Relaxed structures from a DFT study of these cases:
- a single Au adatom on bare TiN(100)
- a 2-atom Au cluster on bare TiN(100)
- a 3-atom Au cluster on bare TiN(100)
- a 4-atom Au cluster on bare TiN(100)
- a 5-atom Au cluster on bare TiN(100)
- a 6-atom Au cluster on bare TiN(100)

They can include metastable forms and reference structures, such as a clean host or a free molecule. Learned potentials proposed many of the starting structures, and made any amorphous part.

A slab (Au3N52Ti52), relaxed in PBEsol with the first 52 atoms held:
107
Lattice="10.77 0 0 0 10.77 0 0 0 24.9" pbc="T T F"
N 0 0 2
Ti 2.071 0.414 2
N 4.142 0.828 2
Ti 6.214 1.243 2
N 8.285 1.657 2
Ti 10.356 2.071 2
N 1.657 2.485 2
Ti 3.728 2.9 2
N 5.799 3.314 2
Ti 7.87 3.728 2
N 9.942 4.142 2
Ti 1.243 4.556 2
N 3.314 4.971 2
Ti 5.385 5.385 2
N 7.456 5.799 2
Ti 9.527 6.214 2
N 0.828 6.628 2
Ti 2.9 7.042 2
N 4.971 7.456 2
Ti 7.042 7.87 2
N 9.113 8.285 2
Ti 0.414 8.699 2
N 2.485 9.113 2
Ti 4.556 9.527 2
N 6.628 9.942 2
Ti 8.699 10.356 2
Ti 0 0 4.112
N 2.071 0.414 4.112
Ti 4.142 0.828 4.112
N 6.214 1.243 4.112
Ti 8.285 1.657 4.112
N 10.356 2.071 4.112
Ti 1.657 2.485 4.112
N 3.728 2.9 4.112
Ti 5.799 3.314 4.112
N 7.87 3.728 4.112
Ti 9.942 4.142 4.112
N 1.243 4.556 4.112
Ti 3.314 4.971 4.112
N 5.385 5.385 4.112
Ti 7.456 5.799 4.112
N 9.527 6.214 4.112
Ti 0.828 6.628 4.112
N 2.9 7.042 4.112
Ti 4.971 7.456 4.112
N 7.042 7.87 4.112
Ti 9.113 8.285 4.112
N 0.414 8.699 4.112
Ti 2.485 9.113 4.112
N 4.556 9.527 4.112
Ti 6.628 9.942 4.112
N 8.699 10.356 4.112
Ti 2.074 0.412 6.203
N 4.147 0.83 6.217
Ti 6.23 1.245 6.209
Ti 10.339 2.067 6.193
N 1.657 2.483 6.217
Ti 3.733 2.897 6.197
N 5.8 3.315 6.219
Ti 7.879 3.714 6.198
N 9.939 4.137 6.247
Ti 1.228 4.555 6.213
N 3.31 4.969 6.217
Ti 5.383 5.388 6.202
N 7.455 5.801 6.229
Ti 9.527 6.202 6.209
N 0.825 6.624 6.229
Ti 2.893 7.042 6.209
N 4.969 7.46 6.218
Ti 7.047 7.879 6.207
N 9.113 8.285 6.233
Ti 0.409 8.693 6.21
N 2.485 9.113 6.22
Ti 4.559 9.532 6.205
N 6.629 9.945 6.225
Ti 8.696 10.369 6.21
N 0.001 10.768 6.221
N 8.285 1.656 6.251
Ti 0.009 0.012 8.204
Ti 4.144 0.829 8.197
Ti 1.676 2.482 8.194
Ti 5.797 3.309 8.201
N 7.818 3.76 8.238
Ti 3.321 4.966 8.197
Ti 7.39 5.804 8.211
Ti 0.867 6.63 8.215
Ti 4.958 7.466 8.199
Ti 9.111 8.332 8.218
Ti 2.486 9.12 8.2
Ti 6.625 9.95 8.212
Ti 8.285 1.645 8.337
N 10.401 2.05 8.284
N 3.728 2.896 8.348
Ti 9.953 4.046 8.274
N 1.247 4.543 8.348
N 7.032 7.881 8.341
N 0.421 8.7 8.348
N 2.08 0.409 8.352
N 6.208 1.247 8.357
N 5.379 5.388 8.359
N 9.538 6.248 8.353
N 2.901 7.043 8.366
N 4.556 9.531 8.356
N 8.702 10.361 8.374
Au 9.338 5.811 10.371
Au 8.873 2.928 10.682
Au 9.047 4.843 12.66

A slab (Au4N52Ti52), relaxed in r2SCAN+rVV10 with the first 52 atoms held:
108
Lattice="10.77 0 0 0 10.77 0 0 0 24.9" pbc="T T F"
N 0 0 2
Ti 2.071 0.414 2
N 4.142 0.828 2
Ti 6.214 1.243 2
N 8.285 1.657 2
Ti 10.356 2.071 2
N 1.657 2.485 2
Ti 3.728 2.9 2
N 5.799 3.314 2
Ti 7.87 3.728 2
N 9.942 4.142 2
Ti 1.243 4.556 2
N 3.314 4.971 2
Ti 5.385 5.385 2
N 7.456 5.799 2
Ti 9.527 6.214 2
N 0.828 6.628 2
Ti 2.9 7.042 2
N 4.971 7.456 2
Ti 7.042 7.87 2
N 9.113 8.285 2
Ti 0.414 8.699 2
N 2.485 9.113 2
Ti 4.556 9.527 2
N 6.628 9.942 2
Ti 8.699 10.356 2
Ti 0 0 4.112
N 2.071 0.414 4.112
Ti 4.142 0.828 4.112
N 6.214 1.243 4.112
Ti 8.285 1.657 4.112
N 10.356 2.071 4.112
Ti 1.657 2.485 4.112
N 3.728 2.9 4.112
Ti 5.799 3.314 4.112
N 7.87 3.728 4.112
Ti 9.942 4.142 4.112
N 1.243 4.556 4.112
Ti 3.314 4.971 4.112
N 5.385 5.385 4.112
Ti 7.456 5.799 4.112
N 9.527 6.214 4.112
Ti 0.828 6.628 4.112
N 2.9 7.042 4.112
Ti 4.971 7.456 4.112
N 7.042 7.87 4.112
Ti 9.113 8.285 4.112
N 0.414 8.699 4.112
Ti 2.485 9.113 4.112
N 4.556 9.527 4.112
Ti 6.628 9.942 4.112
N 8.699 10.356 4.112
N 10.768 0.001 6.246
Ti 2.068 0.424 6.224
N 4.143 0.833 6.243
Ti 6.227 1.233 6.226
Ti 10.341 2.069 6.24
N 1.655 2.489 6.248
Ti 3.73 2.922 6.234
Ti 7.869 3.706 6.235
N 9.943 4.139 6.248
Ti 1.258 4.559 6.24
Ti 5.371 5.394 6.226
N 7.456 5.795 6.243
Ti 9.53 6.204 6.224
N 0.831 6.627 6.246
Ti 2.913 7.028 6.228
Ti 7.032 7.879 6.22
N 9.113 8.284 6.242
Ti 0.414 8.699 6.228
N 2.486 9.114 6.242
Ti 4.566 9.519 6.22
Ti 8.686 10.37 6.228
N 8.283 1.655 6.265
N 5.799 3.314 6.251
N 3.316 4.973 6.265
N 4.972 7.457 6.252
N 6.627 9.94 6.252
Ti -0.001 0.002 8.247
Ti 4.143 0.829 8.235
Ti 1.664 2.491 8.249
Ti 9.935 4.136 8.249
Ti 7.456 5.799 8.235
Ti 0.829 6.626 8.247
Ti 9.112 8.281 8.236
Ti 2.486 9.117 8.236
N 6.186 1.245 8.322
Ti 5.799 3.314 8.255
N 5.412 5.383 8.322
N 2.884 7.066 8.324
Ti 4.979 7.469 8.33
N 7.062 7.858 8.318
N 4.536 9.54 8.318
Ti 6.619 9.929 8.33
N 8.714 10.332 8.324
N 2.07 0.418 8.387
Ti 8.268 1.635 8.378
N 10.364 2.07 8.381
N 3.732 2.895 8.379
N 7.867 3.733 8.379
N 1.234 4.558 8.381
Ti 3.33 4.992 8.378
N 9.528 6.21 8.387
N 0.414 8.699 8.386
Au 7.97 1.212 10.984
Au 3.628 5.416 10.984
Au 5.082 7.62 11
Au 6.517 9.777 11

A slab (Au4N52Ti52), relaxed in r2SCAN+rVV10 with the first 52 atoms held:
108
Lattice="10.77 0 0 0 10.77 0 0 0 24.9" pbc="T T F"
N 0 0 2
Ti 2.071 0.414 2
N 4.142 0.828 2
Ti 6.214 1.243 2
N 8.285 1.657 2
Ti 10.356 2.071 2
N 1.657 2.485 2
Ti 3.728 2.9 2
N 5.799 3.314 2
Ti 7.87 3.728 2
N 9.942 4.142 2
Ti 1.243 4.556 2
N 3.314 4.971 2
Ti 5.385 5.385 2
N 7.456 5.799 2
Ti 9.527 6.214 2
N 0.828 6.628 2
Ti 2.9 7.042 2
N 4.971 7.456 2
Ti 7.042 7.87 2
N 9.113 8.285 2
Ti 0.414 8.699 2
N 2.485 9.113 2
Ti 4.556 9.527 2
N 6.628 9.942 2
Ti 8.699 10.356 2
Ti 0 0 4.112
N 2.071 0.414 4.112
Ti 4.142 0.828 4.112
N 6.214 1.243 4.112
Ti 8.285 1.657 4.112
N 10.356 2.071 4.112
Ti 1.657 2.485 4.112
N 3.728 2.9 4.112
Ti 5.799 3.314 4.112
N 7.87 3.728 4.112
Ti 9.942 4.142 4.112
N 1.243 4.556 4.112
Ti 3.314 4.971 4.112
N 5.385 5.385 4.112
Ti 7.456 5.799 4.112
N 9.527 6.214 4.112
Ti 0.828 6.628 4.112
N 2.9 7.042 4.112
Ti 4.971 7.456 4.112
N 7.042 7.87 4.112
Ti 9.113 8.285 4.112
N 0.414 8.699 4.112
Ti 2.485 9.113 4.112
N 4.556 9.527 4.112
Ti 6.628 9.942 4.112
N 8.699 10.356 4.112
Ti 2.063 0.409 6.231
Ti 6.231 1.232 6.236
Ti 10.358 2.055 6.21
N 1.661 2.486 6.241
Ti 3.738 2.891 6.236
Ti 7.872 3.72 6.231
N 9.943 4.147 6.237
Ti 1.243 4.561 6.228
N 3.313 4.969 6.241
Ti 5.383 5.376 6.232
N 7.456 5.797 6.238
Ti 9.527 6.237 6.221
N 0.823 6.634 6.243
Ti 2.885 7.045 6.224
N 4.967 7.453 6.238
Ti 7.055 7.876 6.21
Ti 0.394 8.713 6.235
N 2.48 9.114 6.246
Ti 4.559 9.533 6.233
Ti 8.712 10.346 6.221
N 0.004 0.003 6.272
N 4.147 0.825 6.255
N 8.29 1.655 6.266
N 5.806 3.307 6.253
N 9.111 8.284 6.271
N 6.629 9.938 6.266
Ti 1.645 2.492 8.243
Ti 9.944 4.163 8.232
Ti 3.307 4.968 8.24
Ti 7.456 5.81 8.239
Ti 0.82 6.634 8.245
Ti 4.954 7.437 8.234
Ti 2.481 9.112 8.248
N 8.693 10.358 8.21
Ti 4.112 0.823 8.259
Ti 8.38 1.676 8.316
N 10.378 2.121 8.292
Ti 5.806 3.344 8.261
N 7.006 7.833 8.29
Ti 6.636 9.847 8.315
Ti 0.01 0.003 8.401
N 2.072 0.416 8.399
N 6.188 1.258 8.399
N 3.73 2.902 8.384
N 7.887 3.731 8.375
N 1.245 4.563 8.388
N 5.381 5.382 8.399
N 9.526 6.218 8.381
N 2.891 7.039 8.386
Ti 9.109 8.286 8.402
N 0.41 8.701 8.392
N 4.553 9.509 8.379
Au 6.639 0.962 10.435
Au 9.667 0.64 10.772
Au 8.101 9.061 10.774
Au 7.577 0.335 12.681

A slab (Au4N52Ti52), relaxed in RPBE with the first 52 atoms held:
108
Lattice="10.77 0 0 0 10.77 0 0 0 24.9" pbc="T T F"
N 0 0 2
Ti 2.071 0.414 2
N 4.142 0.828 2
Ti 6.214 1.243 2
N 8.285 1.657 2
Ti 10.356 2.071 2
N 1.657 2.485 2
Ti 3.728 2.9 2
N 5.799 3.314 2
Ti 7.87 3.728 2
N 9.942 4.142 2
Ti 1.243 4.556 2
N 3.314 4.971 2
Ti 5.385 5.385 2
N 7.456 5.799 2
Ti 9.527 6.214 2
N 0.828 6.628 2
Ti 2.9 7.042 2
N 4.971 7.456 2
Ti 7.042 7.87 2
N 9.113 8.285 2
Ti 0.414 8.699 2
N 2.485 9.113 2
Ti 4.556 9.527 2
N 6.628 9.942 2
Ti 8.699 10.356 2
Ti 0 0 4.112
N 2.071 0.414 4.112
Ti 4.142 0.828 4.112
N 6.214 1.243 4.112
Ti 8.285 1.657 4.112
N 10.356 2.071 4.112
Ti 1.657 2.485 4.112
N 3.728 2.9 4.112
Ti 5.799 3.314 4.112
N 7.87 3.728 4.112
Ti 9.942 4.142 4.112
N 1.243 4.556 4.112
Ti 3.314 4.971 4.112
N 5.385 5.385 4.112
Ti 7.456 5.799 4.112
N 9.527 6.214 4.112
Ti 0.828 6.628 4.112
N 2.9 7.042 4.112
Ti 4.971 7.456 4.112
N 7.042 7.87 4.112
Ti 9.113 8.285 4.112
N 0.414 8.699 4.112
Ti 2.485 9.113 4.112
N 4.556 9.527 4.112
Ti 6.628 9.942 4.112
N 8.699 10.356 4.112
N 10.767 0.001 6.284
Ti 2.069 0.423 6.269
N 4.144 0.833 6.28
Ti 6.228 1.233 6.275
N 8.283 1.654 6.306
Ti 10.34 2.069 6.288
N 1.655 2.489 6.286
Ti 3.73 2.921 6.281
N 5.799 3.314 6.288
Ti 7.869 3.706 6.281
N 9.943 4.139 6.285
Ti 1.258 4.559 6.288
N 3.315 4.973 6.306
Ti 5.371 5.394 6.276
N 7.455 5.795 6.28
Ti 9.53 6.205 6.269
N 0.832 6.626 6.283
Ti 2.913 7.028 6.277
N 4.971 7.457 6.296
Ti 7.031 7.879 6.267
N 9.112 8.285 6.279
Ti 0.414 8.699 6.273
N 2.487 9.113 6.279
Ti 4.567 9.518 6.267
N 6.627 9.941 6.295
Ti 8.685 10.37 6.277
Ti 0.002 0.002 8.313
Ti 4.141 0.829 8.299
Ti 1.664 2.492 8.314
Ti 5.799 3.314 8.32
Ti 9.934 4.136 8.314
Ti 7.457 5.798 8.3
Ti 0.827 6.626 8.313
Ti 9.114 8.281 8.3
Ti 2.484 9.117 8.3
N 6.19 1.245 8.414
N 5.409 5.383 8.414
N 2.885 7.064 8.412
Ti 4.979 7.469 8.412
N 7.061 7.858 8.405
N 4.538 9.539 8.405
Ti 6.619 9.928 8.412
N 8.713 10.334 8.412
N 2.07 0.418 8.473
Ti 8.269 1.634 8.463
N 10.365 2.071 8.466
N 3.731 2.895 8.464
N 7.867 3.733 8.464
N 1.234 4.557 8.466
Ti 3.33 4.994 8.463
N 9.528 6.21 8.472
N 0.414 8.699 8.472
Au 8.04 1.259 11.193
Au 3.559 5.368 11.193
Au 5.064 7.605 11.201
Au 6.535 9.791 11.2

A slab (Au4N52Ti52), relaxed in PBEsol with the first 52 atoms held:
108
Lattice="10.77 0 0 0 10.77 0 0 0 24.9" pbc="T T F"
N 0 0 2
Ti 2.071 0.414 2
N 4.142 0.828 2
Ti 6.214 1.243 2
N 8.285 1.657 2
Ti 10.356 2.071 2
N 1.657 2.485 2
Ti 3.728 2.9 2
N 5.799 3.314 2
Ti 7.87 3.728 2
N 9.942 4.142 2
Ti 1.243 4.556 2
N 3.314 4.971 2
Ti 5.385 5.385 2
N 7.456 5.799 2
Ti 9.527 6.214 2
N 0.828 6.628 2
Ti 2.9 7.042 2
N 4.971 7.456 2
Ti 7.042 7.87 2
N 9.113 8.285 2
Ti 0.414 8.699 2
N 2.485 9.113 2
Ti 4.556 9.527 2
N 6.628 9.942 2
Ti 8.699 10.356 2
Ti 0 0 4.112
N 2.071 0.414 4.112
Ti 4.142 0.828 4.112
N 6.214 1.243 4.112
Ti 8.285 1.657 4.112
N 10.356 2.071 4.112
Ti 1.657 2.485 4.112
N 3.728 2.9 4.112
Ti 5.799 3.314 4.112
N 7.87 3.728 4.112
Ti 9.942 4.142 4.112
N 1.243 4.556 4.112
Ti 3.314 4.971 4.112
N 5.385 5.385 4.112
Ti 7.456 5.799 4.112
N 9.527 6.214 4.112
Ti 0.828 6.628 4.112
N 2.9 7.042 4.112
Ti 4.971 7.456 4.112
N 7.042 7.87 4.112
Ti 9.113 8.285 4.112
N 0.414 8.699 4.112
Ti 2.485 9.113 4.112
N 4.556 9.527 4.112
Ti 6.628 9.942 4.112
N 8.699 10.356 4.112
N 10.767 0.001 6.226
Ti 2.068 0.423 6.204
N 4.143 0.833 6.222
Ti 6.228 1.233 6.206
N 8.283 1.653 6.243
Ti 10.339 2.068 6.219
N 1.655 2.489 6.227
Ti 3.729 2.923 6.214
N 5.799 3.314 6.231
Ti 7.87 3.705 6.214
N 9.944 4.139 6.227
Ti 1.259 4.559 6.219
N 3.316 4.974 6.243
Ti 5.37 5.395 6.206
N 7.455 5.795 6.222
Ti 9.531 6.204 6.203
N 0.832 6.627 6.225
Ti 2.914 7.028 6.207
N 4.972 7.457 6.234
Ti 7.031 7.88 6.201
N 9.111 8.284 6.222
Ti 0.414 8.699 6.206
N 2.487 9.114 6.222
Ti 4.568 9.518 6.201
N 6.627 9.941 6.234
Ti 8.684 10.37 6.207
Ti 10.769 0.002 8.21
Ti 4.142 0.829 8.198
Ti 1.663 2.492 8.21
Ti 5.799 3.314 8.219
Ti 9.935 4.136 8.21
Ti 7.456 5.799 8.198
Ti 0.83 6.626 8.21
Ti 9.112 8.281 8.199
Ti 2.486 9.116 8.199
N 6.184 1.247 8.295
Ti 8.268 1.633 8.329
N 3.731 2.894 8.348
N 7.868 3.733 8.348
Ti 3.33 4.994 8.329
N 5.415 5.381 8.295
N 2.882 7.068 8.295
Ti 4.979 7.468 8.292
N 7.063 7.856 8.291
N 4.535 9.541 8.291
Ti 6.62 9.929 8.292
N 8.717 10.33 8.295
N 2.069 0.418 8.351
N 10.365 2.071 8.351
N 1.233 4.557 8.351
N 9.529 6.21 8.351
N 0.414 8.699 8.351
Au 7.978 1.181 10.932
Au 3.621 5.447 10.931
Au 5.085 7.624 10.952
Au 6.516 9.773 10.952

A slab (Au4N52Ti52), relaxed in RPBE with the first 52 atoms held:
108
Lattice="10.77 0 0 0 10.77 0 0 0 24.9" pbc="T T F"
N 0 0 2
Ti 2.071 0.414 2
N 4.142 0.828 2
Ti 6.214 1.243 2
N 8.285 1.657 2
Ti 10.356 2.071 2
N 1.657 2.485 2
Ti 3.728 2.9 2
N 5.799 3.314 2
Ti 7.87 3.728 2
N 9.942 4.142 2
Ti 1.243 4.556 2
N 3.314 4.971 2
Ti 5.385 5.385 2
N 7.456 5.799 2
Ti 9.527 6.214 2
N 0.828 6.628 2
Ti 2.9 7.042 2
N 4.971 7.456 2
Ti 7.042 7.87 2
N 9.113 8.285 2
Ti 0.414 8.699 2
N 2.485 9.113 2
Ti 4.556 9.527 2
N 6.628 9.942 2
Ti 8.699 10.356 2
Ti 0 0 4.112
N 2.071 0.414 4.112
Ti 4.142 0.828 4.112
N 6.214 1.243 4.112
Ti 8.285 1.657 4.112
N 10.356 2.071 4.112
Ti 1.657 2.485 4.112
N 3.728 2.9 4.112
Ti 5.799 3.314 4.112
N 7.87 3.728 4.112
Ti 9.942 4.142 4.112
N 1.243 4.556 4.112
Ti 3.314 4.971 4.112
N 5.385 5.385 4.112
Ti 7.456 5.799 4.112
N 9.527 6.214 4.112
Ti 0.828 6.628 4.112
N 2.9 7.042 4.112
Ti 4.971 7.456 4.112
N 7.042 7.87 4.112
Ti 9.113 8.285 4.112
N 0.414 8.699 4.112
Ti 2.485 9.113 4.112
N 4.556 9.527 4.112
Ti 6.628 9.942 4.112
N 8.699 10.356 4.112
N 0.004 0.002 6.313
Ti 2.062 0.409 6.278
N 4.147 0.826 6.293
Ti 6.228 1.234 6.278
N 8.289 1.653 6.309
Ti 10.356 2.054 6.256
N 1.659 2.486 6.279
Ti 3.736 2.891 6.283
N 5.806 3.307 6.292
Ti 7.873 3.721 6.276
N 9.943 4.146 6.275
Ti 1.243 4.562 6.273
N 3.313 4.969 6.279
Ti 5.383 5.376 6.278
N 7.456 5.798 6.276
Ti 9.528 6.237 6.265
N 0.824 6.634 6.281
Ti 2.886 7.045 6.269
N 4.969 7.453 6.276
Ti 7.056 7.878 6.256
N 9.112 8.286 6.312
Ti 0.395 8.711 6.281
N 2.481 9.114 6.284
Ti 4.56 9.532 6.279
N 6.63 9.94 6.309
Ti 8.713 10.346 6.269
Ti 4.117 0.824 8.326
Ti 1.647 2.491 8.309
Ti 5.806 3.34 8.329
Ti 9.944 4.163 8.296
Ti 3.308 4.968 8.306
Ti 7.457 5.81 8.305
Ti 0.822 6.633 8.312
Ti 4.953 7.437 8.299
Ti 2.481 9.111 8.314
N 8.696 10.356 8.301
Ti 8.368 1.674 8.387
N 10.372 2.113 8.382
N 7.011 7.841 8.381
Ti 6.633 9.859 8.386
Ti 0.009 0.004 8.483
N 2.075 0.416 8.486
N 6.195 1.254 8.525
N 3.729 2.902 8.47
N 7.887 3.733 8.459
N 1.244 4.561 8.474
N 5.383 5.382 8.486
N 9.527 6.216 8.467
N 2.892 7.039 8.472
Ti 9.109 8.287 8.484
N 0.412 8.7 8.48
N 4.552 9.509 8.463
Au 6.642 0.96 10.62
Au 9.744 0.609 10.971
Au 8.15 8.989 10.973
Au 7.543 0.358 12.941

A slab (Au4N52Ti52), relaxed in PBEsol with the first 52 atoms held:
108
Lattice="10.77 0 0 0 10.77 0 0 0 24.9" pbc="T T F"
N 0 0 2
Ti 2.071 0.414 2
N 4.142 0.828 2
Ti 6.214 1.243 2
N 8.285 1.657 2
Ti 10.356 2.071 2
N 1.657 2.485 2
Ti 3.728 2.9 2
N 5.799 3.314 2
Ti 7.87 3.728 2
N 9.942 4.142 2
Ti 1.243 4.556 2
N 3.314 4.971 2
Ti 5.385 5.385 2
N 7.456 5.799 2
Ti 9.527 6.214 2
N 0.828 6.628 2
Ti 2.9 7.042 2
N 4.971 7.456 2
Ti 7.042 7.87 2
N 9.113 8.285 2
Ti 0.414 8.699 2
N 2.485 9.113 2
Ti 4.556 9.527 2
N 6.628 9.942 2
Ti 8.699 10.356 2
Ti 0 0 4.112
N 2.071 0.414 4.112
Ti 4.142 0.828 4.112
N 6.214 1.243 4.112
Ti 8.285 1.657 4.112
N 10.356 2.071 4.112
Ti 1.657 2.485 4.112
N 3.728 2.9 4.112
Ti 5.799 3.314 4.112
N 7.87 3.728 4.112
Ti 9.942 4.142 4.112
N 1.243 4.556 4.112
Ti 3.314 4.971 4.112
N 5.385 5.385 4.112
Ti 7.456 5.799 4.112
N 9.527 6.214 4.112
Ti 0.828 6.628 4.112
N 2.9 7.042 4.112
Ti 4.971 7.456 4.112
N 7.042 7.87 4.112
Ti 9.113 8.285 4.112
N 0.414 8.699 4.112
Ti 2.485 9.113 4.112
N 4.556 9.527 4.112
Ti 6.628 9.942 4.112
N 8.699 10.356 4.112
N 0.003 0.003 6.248
Ti 2.065 0.41 6.21
N 4.147 0.826 6.233
Ti 6.229 1.234 6.219
N 8.291 1.655 6.244
Ti 10.359 2.058 6.191
N 1.66 2.486 6.221
Ti 3.737 2.892 6.214
N 5.806 3.307 6.232
Ti 7.872 3.721 6.209
N 9.943 4.147 6.216
Ti 1.244 4.562 6.205
N 3.313 4.969 6.22
Ti 5.382 5.375 6.209
N 7.456 5.798 6.218
Ti 9.527 6.235 6.2
N 0.823 6.634 6.222
Ti 2.886 7.044 6.202
N 4.966 7.452 6.216
Ti 7.053 7.874 6.191
N 9.111 8.285 6.247
Ti 0.397 8.71 6.21
N 2.481 9.114 6.224
Ti 4.559 9.533 6.21
N 6.629 9.937 6.245
Ti 8.709 10.347 6.197
Ti 4.107 0.823 8.22
Ti 1.645 2.493 8.205
Ti 5.803 3.347 8.222
Ti 9.945 4.164 8.194
Ti 3.306 4.969 8.202
Ti 7.456 5.81 8.202
Ti 0.821 6.635 8.206
Ti 4.953 7.436 8.196
Ti 2.479 9.111 8.207
N 8.693 10.359 8.183
Ti 0.012 0 8.332
Ti 8.381 1.68 8.272
N 10.38 2.124 8.277
N 7.886 3.735 8.341
N 9.527 6.218 8.35
N 7.004 7.83 8.275
Ti 9.114 8.285 8.332
N 4.55 9.509 8.343
Ti 6.632 9.844 8.272
N 2.07 0.415 8.367
N 6.181 1.262 8.374
N 3.728 2.903 8.351
N 1.246 4.565 8.353
N 5.38 5.382 8.364
N 2.891 7.039 8.351
N 0.412 8.7 8.356
Au 6.66 0.948 10.377
Au 9.625 0.642 10.703
Au 8.08 9.095 10.707
Au 7.598 0.322 12.627

A slab (Au5N52Ti52), relaxed in r2SCAN+rVV10 with the first 52 atoms held:
109
Lattice="10.77 0 0 0 10.77 0 0 0 24.9" pbc="T T F"
N 0 0 2
Ti 2.071 0.414 2
N 4.142 0.828 2
Ti 6.214 1.243 2
N 8.285 1.657 2
Ti 10.356 2.071 2
N 1.657 2.485 2
Ti 3.728 2.9 2
N 5.799 3.314 2
Ti 7.87 3.728 2
N 9.942 4.142 2
Ti 1.243 4.556 2
N 3.314 4.971 2
Ti 5.385 5.385 2
N 7.456 5.799 2
Ti 9.527 6.214 2
N 0.828 6.628 2
Ti 2.9 7.042 2
N 4.971 7.456 2
Ti 7.042 7.87 2
N 9.113 8.285 2
Ti 0.414 8.699 2
N 2.485 9.113 2
Ti 4.556 9.527 2
N 6.628 9.942 2
Ti 8.699 10.356 2
Ti 0 0 4.112
N 2.071 0.414 4.112
Ti 4.142 0.828 4.112
N 6.214 1.243 4.112
Ti 8.285 1.657 4.112
N 10.356 2.071 4.112
Ti 1.657 2.485 4.112
N 3.728 2.9 4.112
Ti 5.799 3.314 4.112
N 7.87 3.728 4.112
Ti 9.942 4.142 4.112
N 1.243 4.556 4.112
Ti 3.314 4.971 4.112
N 5.385 5.385 4.112
Ti 7.456 5.799 4.112
N 9.527 6.214 4.112
Ti 0.828 6.628 4.112
N 2.9 7.042 4.112
Ti 4.971 7.456 4.112
N 7.042 7.87 4.112
Ti 9.113 8.285 4.112
N 0.414 8.699 4.112
Ti 2.485 9.113 4.112
N 4.556 9.527 4.112
Ti 6.628 9.942 4.112
N 8.699 10.356 4.112
Ti 2.065 0.442 6.231
N 4.142 0.831 6.248
Ti 6.227 1.229 6.226
Ti 10.356 2.071 6.249
Ti 3.715 2.913 6.226
N 5.8 3.312 6.249
Ti 7.877 3.7 6.231
Ti 1.257 4.538 6.23
Ti 5.375 5.395 6.224
N 7.457 5.794 6.245
Ti 9.529 6.203 6.226
N 0.83 6.627 6.244
Ti 2.913 7.03 6.223
Ti 7.028 7.882 6.223
N 9.111 8.286 6.244
Ti 0.413 8.709 6.226
N 2.485 9.118 6.244
Ti 4.566 9.517 6.223
Ti 8.684 10.374 6.231
N 10.767 0.005 6.252
N 8.286 1.653 6.268
N 1.656 2.489 6.269
N 9.944 4.138 6.251
N 3.316 4.973 6.258
N 4.971 7.456 6.255
N 6.626 9.939 6.258
Ti 4.139 0.832 8.245
Ti 5.805 3.317 8.246
Ti 7.459 5.799 8.236
Ti 0.828 6.632 8.237
Ti 9.115 8.284 8.238
Ti 2.486 9.117 8.236
Ti 0.003 0.012 8.259
N 6.187 1.243 8.321
N 3.754 2.899 8.324
Ti 9.94 4.13 8.26
N 1.229 4.584 8.316
N 5.409 5.377 8.319
N 2.881 7.06 8.315
N 7.06 7.852 8.316
N 4.533 9.536 8.318
N 8.713 10.329 8.318
N 2.074 0.413 8.378
Ti 8.261 1.633 8.402
N 10.356 2.071 8.37
Ti 1.676 2.506 8.403
N 7.868 3.73 8.377
Ti 3.325 4.984 8.355
N 9.528 6.212 8.385
Ti 4.968 7.453 8.354
N 0.414 8.7 8.385
Ti 6.612 9.922 8.357
Au 7.96 1.09 10.955
Au 1.956 3.05 10.954
Au 3.486 5.265 10.985
Au 4.959 7.454 11
Au 6.434 9.641 10.984
